Relaxed crystal structures

Ti4Mn4Si7 (I4/mmm), relaxed in r2SCAN:
{"group": "I4/mmm", "cell": {"a": 12.709, "c": 4.956}, "sites": [["Ti", "8h", 0.136, 0.136, 0], ["Ti", "8j", 0.3086, 0.5, 0], ["Mn", "16k", 0.151, 0.651, 0.25], ["Si", "4e", 0, 0, 0.2504], ["Si", "8h", 0.298, 0.298, 0], ["Si", "8i", 0.2888, 0, 0], ["Si", "8j", 0.0952, 0.5, 0]]}

Ti3Mn3AlSi2 (P-62m), relaxed in r2SCAN:
{"group": "P-62m", "cell": {"a": 6.551, "c": 3.552}, "sites": [["Ti", "3g", 0.5796, 0, 0.5], ["Mn", "3f", 0.257, 0, 0], ["Si", "2c", "1/3", "2/3", 0], ["Al", "1b", 0, 0, 0.5]]}

TiMnAs (Pnma), relaxed in r2SCAN:
{"group": "Pnma", "cell": {"a": 6.369, "b": 3.601, "c": 7.638}, "sites": [["Ti", "4c", 0.0471, 0.25, 0.679], ["Mn", "4c", 0.1352, 0.25, 0.062], ["As", "4c", 0.7465, 0.25, 0.1308]]}

TiMnGe (Pnma), relaxed in r2SCAN:
{"group": "Pnma", "cell": {"a": 6.31, "b": 3.754, "c": 7.657}, "sites": [["Ti", "4c", 0.0349, 0.25, 0.6787], ["Mn", "4c", 0.1438, 0.25, 0.0596], ["Ge", "4c", 0.7545, 0.25, 0.1312]]}

TiMnSb (Pnma), relaxed in r2SCAN:
{"group": "Pnma", "cell": {"a": 6.859, "b": 3.99, "c": 8.043}, "sites": [["Ti", "4c", 0.0576, 0.25, 0.7185], ["Mn", "4c", 0.1217, 0.25, 0.0701], ["Sb", "4c", 0.7192, 0.25, 0.1092]]}

Ti2Mn2GeAs (Pmc21), relaxed in r2SCAN:
{"group": "Pmc2_1", "cell": {"a": 3.644, "b": 7.673, "c": 6.416}, "sites": [["Ti", "2a", 0, 0.4326, 0.045], ["Ti", "2b", 0.5, 0.067, 0.9507], ["Mn", "2a", 0, 0.8131, 0.1336], ["Mn", "2b", 0.5, 0.6857, 0.8631], ["As", "2a", 0, 0.8785, 0.7428], ["Ge", "2b", 0.5, 0.6235, 0.2548]]}

TiMnSb (F-43m), relaxed in r2SCAN:
{"group": "F-43m", "cell": {"a": 6.192}, "sites": [["Ti", "4b", 0.5, 0.5, 0.5], ["Mn", "4c", 0.25, 0.25, 0.25], ["Sb", "4a", 0, 0, 0]]}

TiMnIrAl (I-4m2), relaxed in r2SCAN:
{"group": "I-4m2", "cell": {"a": 4.419, "c": 5.902}, "sites": [["Ti", "2a", 0, 0, 0], ["Mn", "2c", 0, 0.5, 0.25], ["Ir", "2d", 0, 0.5, 0.75], ["Al", "2b", 0, 0, 0.5]]}
